Relaxed structures from a DFT study of an adlayer of SiH on Si-terminated tetragonal MoSi2(112)

They can include metastable forms and reference structures, such as a clean host or a free molecule. Learned potentials proposed many of the starting structures, and made any amorphous part.

A slab (H6Mo24Si66), relaxed in rev-vdW-DF2 with the first 48 atoms held:
96
Lattice="12.8556 0 0 -3.222 9.6417 0 0 0 25" pbc="T T F"
Si 3.178 3.18 6
Si 9.606 3.18 6
Si -0.039 6.394 6
Si 6.389 6.394 6
Si 3.172 9.608 6
Si 9.6 9.608 6
Si 5.609 2.397 6.673
Si 12.036 2.397 6.673
Si 2.392 5.611 6.673
Si 8.82 5.611 6.673
Si -0.825 8.825 6.673
Si 5.603 8.825 6.673
Mo 1.581 1.583 7.321
Mo 8.009 1.583 7.321
Mo 4.793 4.797 7.321
Mo 11.22 4.797 7.321
Mo 1.576 8.011 7.321
Mo 8.004 8.011 7.321
Si 3.982 0.769 7.968
Si 10.41 0.769 7.968
Si 0.765 3.983 7.968
Si 7.193 3.983 7.968
Si 3.977 7.197 7.968
Si 10.404 7.197 7.968
Si 3.196 3.199 8.641
Si 9.624 3.199 8.641
Si -0.02 6.413 8.641
Si 6.407 6.413 8.641
Si 3.191 9.627 8.641
Si 9.619 9.627 8.641
Mo 5.597 2.385 9.289
Mo 12.024 2.385 9.289
Mo 2.38 5.599 9.289
Mo 8.808 5.599 9.289
Mo -0.836 8.813 9.289
Mo 5.591 8.813 9.289
Si 1.57 1.571 9.937
Si 7.997 1.571 9.937
Si 4.781 4.785 9.937
Si 11.209 4.785 9.937
Si 1.564 7.999 9.937
Si 7.992 7.999 9.937
Si 4 0.787 10.609
Si 10.428 0.787 10.609
Si 0.784 4.001 10.609
Si 7.212 4.001 10.609
Si 3.995 7.215 10.609
Si 10.423 7.215 10.609
Mo -0.021 6.388 11.247
Mo 3.198 3.2 11.308
Mo 9.606 3.202 11.315
Mo 6.392 6.412 11.302
Mo 3.178 9.61 11.265
Mo 9.622 9.622 11.311
Si 5.616 2.365 11.935
Si 12.028 2.376 11.866
Si 2.359 5.616 11.916
Si 8.802 5.601 11.906
Si -0.828 8.8 11.905
Si 5.58 8.832 11.913
Si 4.784 4.844 12.404
Si 8.015 1.575 12.617
Si 1.559 7.986 12.627
Si 8.037 8.051 12.593
Si 1.581 1.551 12.671
Si 11.243 4.816 12.666
Mo 10.44 7.203 13.148
Mo 4.043 0.794 13.221
Mo 10.438 0.828 13.186
Mo 0.799 3.992 13.198
Mo 7.167 4.017 13.308
Mo 3.99 7.2 13.259
Si -0.111 6.452 13.826
Si 3.236 9.599 13.829
Si 3.128 3.139 13.877
Si 9.636 3.187 13.931
Si 6.555 6.433 13.863
Si 9.413 9.446 14.233
Si -0.721 2.418 14.345
Si 9.04 5.545 14.509
Si 2.104 5.727 14.547
Si 5.855 8.634 14.491
Si -1.052 9.025 14.451
Si 5.573 2.261 14.638
Si 4.948 4.68 14.787
Si 9.303 1.001 15.576
Si 7.601 2.671 15.613
Si 2.756 7.662 15.598
Si 0.961 9.248 15.572
Si 9.235 7.534 15.722
H 4.894 5.035 16.244
H -2.354 7.461 16.557
H 10.247 1.101 16.741
H 4.223 0.477 16.799
H 7.654 3.566 16.822
H 3.617 7.66 16.83

A slab (H9Mo24Si69), relaxed in rev-vdW-DF2 with the first 48 atoms held:
102
Lattice="12.8556 0 0 -3.222 9.6417 0 0 0 25" pbc="T T F"
Si 3.178 3.18 6
Si 9.606 3.18 6
Si -0.039 6.394 6
Si 6.389 6.394 6
Si 3.172 9.608 6
Si 9.6 9.608 6
Si 5.609 2.397 6.673
Si 12.036 2.397 6.673
Si 2.392 5.611 6.673
Si 8.82 5.611 6.673
Si -0.825 8.825 6.673
Si 5.603 8.825 6.673
Mo 1.581 1.583 7.321
Mo 8.009 1.583 7.321
Mo 4.793 4.797 7.321
Mo 11.22 4.797 7.321
Mo 1.576 8.011 7.321
Mo 8.004 8.011 7.321
Si 3.982 0.769 7.968
Si 10.41 0.769 7.968
Si 0.765 3.983 7.968
Si 7.193 3.983 7.968
Si 3.977 7.197 7.968
Si 10.404 7.197 7.968
Si 3.196 3.199 8.641
Si 9.624 3.199 8.641
Si -0.02 6.413 8.641
Si 6.407 6.413 8.641
Si 3.191 9.627 8.641
Si 9.619 9.627 8.641
Mo 5.597 2.385 9.289
Mo 12.024 2.385 9.289
Mo 2.38 5.599 9.289
Mo 8.808 5.599 9.289
Mo -0.836 8.813 9.289
Mo 5.591 8.813 9.289
Si 1.57 1.571 9.937
Si 7.997 1.571 9.937
Si 4.781 4.785 9.937
Si 11.209 4.785 9.937
Si 1.564 7.999 9.937
Si 7.992 7.999 9.937
Si 4 0.787 10.609
Si 10.428 0.787 10.609
Si 0.784 4.001 10.609
Si 7.212 4.001 10.609
Si 3.995 7.215 10.609
Si 10.423 7.215 10.609
Mo 3.189 3.179 11.315
Mo 9.619 3.195 11.295
Mo -0.03 6.399 11.257
Mo 6.405 6.426 11.324
Mo 3.182 9.608 11.319
Mo 9.601 9.627 11.255
Si 12.012 2.385 11.875
Si 2.374 5.628 11.909
Si 5.605 8.824 11.899
Si 5.597 2.338 11.96
Si 8.789 5.593 11.982
Si -0.856 8.801 11.975
Si 4.785 4.83 12.404
Si 1.578 1.578 12.46
Si 8.024 1.576 12.597
Si -1.589 4.813 12.564
Si 1.586 7.986 12.62
Si 8.05 8.102 12.615
Mo 0.791 4.021 13.132
Mo 7.1 3.946 13.196
Mo -2.406 7.245 13.223
Mo 4.027 7.162 13.231
Mo 3.991 0.753 13.346
Mo 10.437 0.861 13.284
Si 9.503 3.304 13.819
Si -0.024 6.402 13.785
Si 3.158 3.195 13.876
Si 6.503 6.412 13.87
Si 3.264 9.546 13.905
Si -0.499 2.244 14.352
Si 5.615 8.826 14.518
Si 9.332 9.344 14.462
Si 2.161 5.599 14.553
Si 5.693 2.249 14.711
Si 5.017 4.564 14.8
Si -0.844 8.645 14.764
Si 10.367 5.27 14.93
Si 1.8 1.258 14.969
Si 8.565 6.691 15.066
Si 7.71 2.932 15.592
Si 2.933 7.466 15.597
Si 1.227 9.098 15.647
Si 9.746 1.658 15.752
H -1.529 5.113 16.073
H 4.913 5.071 16.212
H 1.899 1.895 16.328
H 10.696 2.563 16.518
Si 8.535 8.541 16.517
H 7.616 3.975 16.675
Si 6.303 9.197 16.73
H 3.799 7.387 16.819
H 4.499 0.334 16.87
H 9.396 8.376 17.733
H 5.573 8.9 18.011

A slab (H9Mo24Si69), relaxed in rev-vdW-DF2 with the first 48 atoms held:
102
Lattice="12.8556 0 0 -3.222 9.6417 0 0 0 25" pbc="T T F"
Si 3.178 3.18 6
Si 9.606 3.18 6
Si -0.039 6.394 6
Si 6.389 6.394 6
Si 3.172 9.608 6
Si 9.6 9.608 6
Si 5.609 2.397 6.673
Si 12.036 2.397 6.673
Si 2.392 5.611 6.673
Si 8.82 5.611 6.673
Si -0.825 8.825 6.673
Si 5.603 8.825 6.673
Mo 1.581 1.583 7.321
Mo 8.009 1.583 7.321
Mo 4.793 4.797 7.321
Mo 11.22 4.797 7.321
Mo 1.576 8.011 7.321
Mo 8.004 8.011 7.321
Si 3.982 0.769 7.968
Si 10.41 0.769 7.968
Si 0.765 3.983 7.968
Si 7.193 3.983 7.968
Si 3.977 7.197 7.968
Si 10.404 7.197 7.968
Si 3.196 3.199 8.641
Si 9.624 3.199 8.641
Si -0.02 6.413 8.641
Si 6.407 6.413 8.641
Si 3.191 9.627 8.641
Si 9.619 9.627 8.641
Mo 5.597 2.385 9.289
Mo 12.024 2.385 9.289
Mo 2.38 5.599 9.289
Mo 8.808 5.599 9.289
Mo -0.836 8.813 9.289
Mo 5.591 8.813 9.289
Si 1.57 1.571 9.937
Si 7.997 1.571 9.937
Si 4.781 4.785 9.937
Si 11.209 4.785 9.937
Si 1.564 7.999 9.937
Si 7.992 7.999 9.937
Si 4 0.787 10.609
Si 10.428 0.787 10.609
Si 0.784 4.001 10.609
Si 7.212 4.001 10.609
Si 3.995 7.215 10.609
Si 10.423 7.215 10.609
Mo 3.182 3.186 11.229
Mo 3.179 9.616 11.222
Mo 9.608 3.17 11.255
Mo -0.017 6.428 11.32
Mo 9.621 9.622 11.316
Mo 6.402 6.389 11.35
Si 5.599 2.413 11.896
Si 12.02 2.404 11.894
Si 2.382 5.614 11.894
Si 8.832 5.569 11.898
Si -0.81 8.818 11.909
Si 5.597 8.816 11.879
Si 1.548 1.588 12.626
Si 8.031 1.588 12.606
Si 11.187 4.73 12.636
Si 1.599 8.04 12.594
Si 4.764 4.772 12.671
Si 8.05 7.995 12.708
Mo 10.45 0.798 13.189
Mo 4.032 0.868 13.229
Mo 0.799 4.039 13.178
Mo 7.227 3.958 13.229
Mo -2.367 7.197 13.226
Mo 3.994 7.285 13.239
Si 3.179 9.604 13.697
Si 3.065 3.162 13.751
Si 9.609 3.143 13.912
Si 9.657 9.54 13.929
Si -0.055 6.289 13.957
Si 6.355 6.336 14.051
Si -0.58 2.171 14.444
Si 8.777 5.657 14.443
Si 5.908 8.638 14.385
Si -0.701 8.91 14.492
Si 2.796 5.397 14.569
Si 6.13 2.127 14.697
Si -0.419 4.17 15.547
Si 9.407 0.951 15.64
Si 3.913 1.824 15.642
Si 6.128 4.612 15.605
Si 10.738 5.878 15.59
Si 3.154 8.03 15.692
Si 0.795 7.646 15.81
Si 7.156 0.695 16.271
Si 3.917 4.142 16.253
H 0.486 4.246 16.748
H 7.117 4.656 16.742
H 10.366 0.761 16.785
H 3.517 0.931 16.803
H -2.113 6.747 16.813
H 3.791 7.263 16.834
H 0.348 6.963 17.074
H 7.013 0.977 17.748
H 3.755 4.354 17.737

A slab (H9Mo24Si69), relaxed in rev-vdW-DF2 with the first 48 atoms held:
102
Lattice="12.8556 0 0 -3.222 9.6417 0 0 0 25" pbc="T T F"
Si 3.178 3.18 6
Si 9.606 3.18 6
Si -0.039 6.394 6
Si 6.389 6.394 6
Si 3.172 9.608 6
Si 9.6 9.608 6
Si 5.609 2.397 6.673
Si 12.036 2.397 6.673
Si 2.392 5.611 6.673
Si 8.82 5.611 6.673
Si -0.825 8.825 6.673
Si 5.603 8.825 6.673
Mo 1.581 1.583 7.321
Mo 8.009 1.583 7.321
Mo 4.793 4.797 7.321
Mo 11.22 4.797 7.321
Mo 1.576 8.011 7.321
Mo 8.004 8.011 7.321
Si 3.982 0.769 7.968
Si 10.41 0.769 7.968
Si 0.765 3.983 7.968
Si 7.193 3.983 7.968
Si 3.977 7.197 7.968
Si 10.404 7.197 7.968
Si 3.196 3.199 8.641
Si 9.624 3.199 8.641
Si -0.02 6.413 8.641
Si 6.407 6.413 8.641
Si 3.191 9.627 8.641
Si 9.619 9.627 8.641
Mo 5.597 2.385 9.289
Mo 12.024 2.385 9.289
Mo 2.38 5.599 9.289
Mo 8.808 5.599 9.289
Mo -0.836 8.813 9.289
Mo 5.591 8.813 9.289
Si 1.57 1.571 9.937
Si 7.997 1.571 9.937
Si 4.781 4.785 9.937
Si 11.209 4.785 9.937
Si 1.564 7.999 9.937
Si 7.992 7.999 9.937
Si 4 0.787 10.609
Si 10.428 0.787 10.609
Si 0.784 4.001 10.609
Si 7.212 4.001 10.609
Si 3.995 7.215 10.609
Si 10.423 7.215 10.609
Mo 3.183 3.18 11.212
Mo 9.63 3.18 11.322
Mo -0.031 6.408 11.309
Mo 6.413 6.392 11.288
Mo 3.175 9.638 11.328
Mo 9.611 9.633 11.321
Si 5.598 2.402 11.9
Si 2.371 5.615 11.89
Si 8.832 5.554 11.891
Si 5.591 8.805 11.9
Si 12.02 2.393 11.965
Si -0.834 8.846 11.957
Si 1.586 1.621 12.579
Si 8.003 1.577 12.561
Si -1.603 4.803 12.59
Si 4.772 4.793 12.573
Si 7.982 7.993 12.592
Si 1.58 8.001 12.658
Mo 4.003 7.202 13.12
Mo 10.452 0.772 13.237
Mo 0.816 4.023 13.197
Mo 7.222 3.982 13.205
Mo 10.418 7.209 13.154
Mo 4.032 0.889 13.27
Si 3.131 3.189 13.7
Si -0.067 6.566 13.946
Si 9.501 9.426 13.928
Si 9.429 3.017 14.029
Si 3.046 9.367 13.96
Si 6.217 6.286 14.086
Si 8.562 5.962 14.367
Si 5.703 8.639 14.41
Si 5.851 2.324 14.548
Si 2.876 5.392 14.61
Si -0.727 8.882 14.577
Si -0.561 2.379 14.67
Si 0.084 4.77 15.456
Si 10.671 6.229 15.471
Si 9.469 0.895 15.637
Si 6.059 4.499 15.617
Si 3.3 1.613 15.749
Si 0.991 0.949 15.788
Si 7.161 0.922 15.849
Si 10.674 3.894 15.85
Si 3.836 3.978 16.268
H 7.061 4.418 16.74
H -2.015 7.016 16.738
H 0.682 4.935 16.823
H 10.257 0.707 16.9
H 3.916 0.851 16.901
H 6.552 0.141 16.979
H 0.351 0.237 16.955
H 10.264 3.609 17.264
H 3.776 4.281 17.749

A slab (H12Mo24Si72), relaxed in rev-vdW-DF2 with the first 48 atoms held:
108
Lattice="12.8556 0 0 -3.222 9.6417 0 0 0 25" pbc="T T F"
Si 3.178 3.18 6
Si 9.606 3.18 6
Si -0.039 6.394 6
Si 6.389 6.394 6
Si 3.172 9.608 6
Si 9.6 9.608 6
Si 5.609 2.397 6.673
Si 12.036 2.397 6.673
Si 2.392 5.611 6.673
Si 8.82 5.611 6.673
Si -0.825 8.825 6.673
Si 5.603 8.825 6.673
Mo 1.581 1.583 7.321
Mo 8.009 1.583 7.321
Mo 4.793 4.797 7.321
Mo 11.22 4.797 7.321
Mo 1.576 8.011 7.321
Mo 8.004 8.011 7.321
Si 3.982 0.769 7.968
Si 10.41 0.769 7.968
Si 0.765 3.983 7.968
Si 7.193 3.983 7.968
Si 3.977 7.197 7.968
Si 10.404 7.197 7.968
Si 3.196 3.199 8.641
Si 9.624 3.199 8.641
Si -0.02 6.413 8.641
Si 6.407 6.413 8.641
Si 3.191 9.627 8.641
Si 9.619 9.627 8.641
Mo 5.597 2.385 9.289
Mo 12.024 2.385 9.289
Mo 2.38 5.599 9.289
Mo 8.808 5.599 9.289
Mo -0.836 8.813 9.289
Mo 5.591 8.813 9.289
Si 1.57 1.571 9.937
Si 7.997 1.571 9.937
Si 4.781 4.785 9.937
Si 11.209 4.785 9.937
Si 1.564 7.999 9.937
Si 7.992 7.999 9.937
Si 4 0.787 10.609
Si 10.428 0.787 10.609
Si 0.784 4.001 10.609
Si 7.212 4.001 10.609
Si 3.995 7.215 10.609
Si 10.423 7.215 10.609
Mo 3.173 3.193 11.211
Mo 9.606 3.166 11.225
Mo -0.009 6.413 11.315
Mo 6.386 6.4 11.306
Mo 3.187 9.625 11.313
Mo 9.634 9.628 11.325
Si 5.614 2.4 11.894
Si 12.001 2.41 11.917
Si 2.374 5.611 11.914
Si 8.832 5.554 11.878
Si -0.825 8.822 11.935
Si 5.6 8.818 11.95
Si 1.592 1.621 12.532
Si 1.579 8.02 12.527
Si 4.771 4.795 12.611
Si 8.003 7.96 12.569
Si 8.091 1.622 12.654
Si 11.105 4.691 12.704
Mo -2.39 7.196 13.15
Mo 10.507 0.772 13.226
Mo 4.021 0.881 13.237
Mo 0.779 4.03 13.236
Mo 7.196 3.999 13.157
Mo 4.013 7.249 13.233
Si 3.115 3.17 13.676
Si -0.124 6.337 13.914
Si 9.537 9.357 13.936
Si 6.286 6.404 14.001
Si 2.924 9.413 14.004
Si 9.51 3.179 14.101
Si 8.583 5.828 14.378
Si -0.593 2.2 14.63
Si 5.968 2.224 14.56
Si 2.748 5.323 14.617
Si -0.792 8.955 14.553
Si 5.498 9.072 14.611
Si -0.528 4.447 15.501
Si 6.046 4.506 15.504
Si 10.553 6.035 15.509
Si 2.894 7.58 15.563
Si 7.582 9.241 15.641
Si 3.46 1.672 15.703
Si 1.162 0.945 15.82
Si 0.605 7.564 15.84
Si 7.428 0.944 15.986
H 8.233 7.943 16.056
Si 3.87 4.009 16.25
Si 9.079 2.594 16.338
Si 11.132 1.626 16.738
H 7.005 4.64 16.653
H -2.269 6.93 16.719
H 4.034 0.829 16.829
H 0.284 4.427 16.777
H 3.727 7.531 16.81
H 0.713 0.252 17.079
H 0.176 6.983 17.156
H 6.799 0.44 17.253
H 8.653 3.566 17.396
H 3.794 4.276 17.734
H 11.788 1.778 18.08

A slab (H12Mo24Si72), relaxed in rev-vdW-DF2 with the first 48 atoms held:
108
Lattice="12.8556 0 0 -3.222 9.6417 0 0 0 25" pbc="T T F"
Si 3.178 3.18 6
Si 9.606 3.18 6
Si -0.039 6.394 6
Si 6.389 6.394 6
Si 3.172 9.608 6
Si 9.6 9.608 6
Si 5.609 2.397 6.673
Si 12.036 2.397 6.673
Si 2.392 5.611 6.673
Si 8.82 5.611 6.673
Si -0.825 8.825 6.673
Si 5.603 8.825 6.673
Mo 1.581 1.583 7.321
Mo 8.009 1.583 7.321
Mo 4.793 4.797 7.321
Mo 11.22 4.797 7.321
Mo 1.576 8.011 7.321
Mo 8.004 8.011 7.321
Si 3.982 0.769 7.968
Si 10.41 0.769 7.968
Si 0.765 3.983 7.968
Si 7.193 3.983 7.968
Si 3.977 7.197 7.968
Si 10.404 7.197 7.968
Si 3.196 3.199 8.641
Si 9.624 3.199 8.641
Si -0.02 6.413 8.641
Si 6.407 6.413 8.641
Si 3.191 9.627 8.641
Si 9.619 9.627 8.641
Mo 5.597 2.385 9.289
Mo 12.024 2.385 9.289
Mo 2.38 5.599 9.289
Mo 8.808 5.599 9.289
Mo -0.836 8.813 9.289
Mo 5.591 8.813 9.289
Si 1.57 1.571 9.937
Si 7.997 1.571 9.937
Si 4.781 4.785 9.937
Si 11.209 4.785 9.937
Si 1.564 7.999 9.937
Si 7.992 7.999 9.937
Si 4 0.787 10.609
Si 10.428 0.787 10.609
Si 0.784 4.001 10.609
Si 7.212 4.001 10.609
Si 3.995 7.215 10.609
Si 10.423 7.215 10.609
Mo 3.173 3.197 11.229
Mo 9.602 3.172 11.234
Mo -0.019 6.409 11.319
Mo 6.404 6.392 11.334
Mo -3.216 9.622 11.34
Mo 3.17 9.618 11.257
Si 5.621 2.405 11.902
Si 11.993 2.414 11.916
Si 2.37 5.609 11.915
Si 8.817 5.555 11.89
Si -0.803 8.812 11.946
Si 5.593 8.816 11.903
Si 8.057 7.956 12.448
Si 1.614 1.623 12.532
Si 1.589 8.03 12.547
Si 8.043 1.594 12.636
Si 4.769 4.782 12.636
Si 11.142 4.696 12.711
Mo 10.486 0.742 13.196
Mo 4.05 0.893 13.25
Mo 7.225 3.983 13.223
Mo -2.386 7.222 13.211
Mo 4.011 7.272 13.22
Mo 0.758 4.027 13.28
Si 3.114 3.163 13.706
Si 3.048 9.494 13.829
Si -0.077 6.35 13.918
Si 9.603 9.461 13.881
Si 6.286 6.415 13.997
Si 9.543 2.951 14.171
Si 9.116 5.264 14.381
Si -0.474 2.138 14.628
Si 2.775 5.313 14.62
Si -0.713 8.968 14.576
Si 5.401 9.197 14.58
Si 6.117 2.163 14.727
Si 7.633 8.301 14.847
Si 6.105 4.597 15.534
Si 2.982 7.55 15.543
Si 10.768 6.193 15.626
Si 3.541 1.696 15.732
Si -0.372 4.511 15.749
Si 1.234 0.875 15.85
Si 0.702 7.633 15.858
Si 7.591 0.934 16.233
Si 3.944 4.023 16.264
H 8.09 8.192 16.274
Si 9.231 2.606 16.508
H 7.016 4.799 16.711
H 0.732 4.887 16.705
Si 11.519 2.557 16.774
H -2.311 7.044 16.844
H 3.769 7.435 16.819
H 4.076 0.825 16.859
H 0.62 0.13 17.007
H 0.313 7.238 17.254
H 8.649 3.696 17.357
H 7.002 0.384 17.5
H 3.814 4.314 17.738
H -0.603 2.102 17.999

A slab (H12Mo24Si72), relaxed in rev-vdW-DF2 with the first 48 atoms held:
108
Lattice="12.8556 0 0 -3.222 9.6417 0 0 0 25" pbc="T T F"
Si 3.178 3.18 6
Si 9.606 3.18 6
Si -0.039 6.394 6
Si 6.389 6.394 6
Si 3.172 9.608 6
Si 9.6 9.608 6
Si 5.609 2.397 6.673
Si 12.036 2.397 6.673
Si 2.392 5.611 6.673
Si 8.82 5.611 6.673
Si -0.825 8.825 6.673
Si 5.603 8.825 6.673
Mo 1.581 1.583 7.321
Mo 8.009 1.583 7.321
Mo 4.793 4.797 7.321
Mo 11.22 4.797 7.321
Mo 1.576 8.011 7.321
Mo 8.004 8.011 7.321
Si 3.982 0.769 7.968
Si 10.41 0.769 7.968
Si 0.765 3.983 7.968
Si 7.193 3.983 7.968
Si 3.977 7.197 7.968
Si 10.404 7.197 7.968
Si 3.196 3.199 8.641
Si 9.624 3.199 8.641
Si -0.02 6.413 8.641
Si 6.407 6.413 8.641
Si 3.191 9.627 8.641
Si 9.619 9.627 8.641
Mo 5.597 2.385 9.289
Mo 12.024 2.385 9.289
Mo 2.38 5.599 9.289
Mo 8.808 5.599 9.289
Mo -0.836 8.813 9.289
Mo 5.591 8.813 9.289
Si 1.57 1.571 9.937
Si 7.997 1.571 9.937
Si 4.781 4.785 9.937
Si 11.209 4.785 9.937
Si 1.564 7.999 9.937
Si 7.992 7.999 9.937
Si 4 0.787 10.609
Si 10.428 0.787 10.609
Si 0.784 4.001 10.609
Si 7.212 4.001 10.609
Si 3.995 7.215 10.609
Si 10.423 7.215 10.609
Mo 3.175 3.201 11.232
Mo 9.612 3.169 11.231
Mo -0.037 6.4 11.299
Mo 6.406 6.392 11.315
Mo -3.21 9.639 11.338
Mo 3.177 9.618 11.31
Si 5.622 2.406 11.924
Si 12.003 2.423 11.903
Si 8.808 5.544 11.891
Si 2.367 5.608 11.9
Si 5.594 8.797 11.896
Si -0.82 8.825 11.956
Si 8.053 7.974 12.369
Si 1.628 1.637 12.561
Si 8.076 1.609 12.641
Si 4.788 4.779 12.645
Si 1.59 8.015 12.576
Si 11.156 4.708 12.701
Mo 10.515 0.711 13.204
Mo 7.255 3.975 13.236
Mo 3.987 7.232 13.184
Mo 10.387 7.227 13.204
Mo 4.048 0.879 13.251
Mo 0.764 4.051 13.314
Si 3.138 3.166 13.721
Si -0.086 6.396 13.853
Si -3.13 9.591 13.877
Si 3.15 9.56 13.878
Si 6.281 6.42 14.006
Si 9.548 2.891 14.305
Si 9.169 5.242 14.39
Si -0.624 2.246 14.535
Si -0.394 8.654 14.521
Si 5.545 9.036 14.51
Si 2.853 5.351 14.629
Si 6.296 2.181 14.783
Si 7.964 8.124 14.75
Si 6.108 4.609 15.549
Si 2.993 7.736 15.539
Si -2.033 6.206 15.626
Si 1.495 0.446 15.842
Si 3.525 1.69 15.759
Si -0.206 4.66 15.797
H 1.565 7.755 16.032
H 8.159 8.075 16.24
Si 3.943 4.033 16.288
Si 9.357 2.824 16.692
H 7.042 4.759 16.718
Si 4.659 8.913 16.694
H 4.267 0.906 16.83
Si 11.699 2.665 16.78
H 0.782 5.269 16.763
H -2.265 7.086 16.819
Si 7.369 1.546 16.904
H -2.548 9.597 17.008
H 9.063 4.148 17.34
H 3.83 4.364 17.757
H 5.448 8.285 17.809
H -0.336 2.117 17.912
H 6.568 1.981 18.1

A slab (H15Mo24Si75), relaxed in rev-vdW-DF2 with the first 48 atoms held:
114
Lattice="12.8556 0 0 -3.222 9.6417 0 0 0 25" pbc="T T F"
Si 3.178 3.18 6
Si 9.606 3.18 6
Si -0.039 6.394 6
Si 6.389 6.394 6
Si 3.172 9.608 6
Si 9.6 9.608 6
Si 5.609 2.397 6.673
Si 12.036 2.397 6.673
Si 2.392 5.611 6.673
Si 8.82 5.611 6.673
Si -0.825 8.825 6.673
Si 5.603 8.825 6.673
Mo 1.581 1.583 7.321
Mo 8.009 1.583 7.321
Mo 4.793 4.797 7.321
Mo 11.22 4.797 7.321
Mo 1.576 8.011 7.321
Mo 8.004 8.011 7.321
Si 3.982 0.769 7.968
Si 10.41 0.769 7.968
Si 0.765 3.983 7.968
Si 7.193 3.983 7.968
Si 3.977 7.197 7.968
Si 10.404 7.197 7.968
Si 3.196 3.199 8.641
Si 9.624 3.199 8.641
Si -0.02 6.413 8.641
Si 6.407 6.413 8.641
Si 3.191 9.627 8.641
Si 9.619 9.627 8.641
Mo 5.597 2.385 9.289
Mo 12.024 2.385 9.289
Mo 2.38 5.599 9.289
Mo 8.808 5.599 9.289
Mo -0.836 8.813 9.289
Mo 5.591 8.813 9.289
Si 1.57 1.571 9.937
Si 7.997 1.571 9.937
Si 4.781 4.785 9.937
Si 11.209 4.785 9.937
Si 1.564 7.999 9.937
Si 7.992 7.999 9.937
Si 4 0.787 10.609
Si 10.428 0.787 10.609
Si 0.784 4.001 10.609
Si 7.212 4.001 10.609
Si 3.995 7.215 10.609
Si 10.423 7.215 10.609
Mo 3.184 3.185 11.212
Mo 6.372 6.401 11.213
Mo 9.621 3.158 11.269
Mo -0.026 6.397 11.278
Mo 3.191 9.604 11.294
Mo 12.823 0.006 11.364
Si 5.63 2.373 11.919
Si 8.818 5.543 11.913
Si 2.385 5.621 11.906
Si 5.6 8.839 11.901
Si 12.007 2.389 12.003
Si -0.838 8.83 12.002
Si 4.784 4.727 12.546
Si 11.258 4.754 12.489
Si 1.601 1.608 12.575
Si 1.61 7.999 12.63
Si 7.974 7.975 12.629
Si 8.082 1.584 12.697
Mo 7.208 4.018 13.22
Mo 0.844 4.069 13.229
Mo 10.391 7.178 13.153
Mo 4.076 0.86 13.261
Mo 4.029 7.236 13.274
Mo 10.465 0.774 13.402
Si 3.136 3.123 13.681
Si 6.296 6.243 13.665
Si -0.108 6.525 13.786
Si 3.218 9.546 13.81
Si 9.5 9.495 13.938
Si 9.34 3.102 14.4
Si 6.049 8.405 14.532
Si 3.042 5.275 14.568
Si 8.579 6.004 14.577
Si 6.309 2.063 14.677
Si -0.492 2.42 14.76
Si 10.687 5.092 14.787
Si 0.498 8.622 14.892
Si -1.787 8.331 15.388
Si 6.15 4.587 15.556
Si 0.937 5.261 15.647
Si 3.482 1.657 15.731
Si 1.177 1.049 15.905
Si 3.891 7.651 15.915
Si 10.387 0.341 16.099
H -1.515 5.2 16.139
Si 6.993 6.828 16.13
Si 3.998 3.951 16.28
Si 1.624 7.402 16.508
H 8.118 8.88 16.544
H -2.309 7.664 16.635
H 7.033 4.186 16.719
H 4.611 6.549 16.685
Si 9.094 3.234 16.82
H 0.673 4.314 16.796
H 4.101 0.863 16.873
Si 7.199 1.864 16.94
Si 11.232 2.374 16.892
Si 5.012 9.436 17.056
H 0.656 0.784 17.295
H 9 4.635 17.353
H 7.163 6.968 17.624
H 3.779 4.333 17.722
H 1.228 7.645 17.939
H 6.189 2.135 18.02
H 12.021 2.402 18.169
H 5.222 8.931 18.46
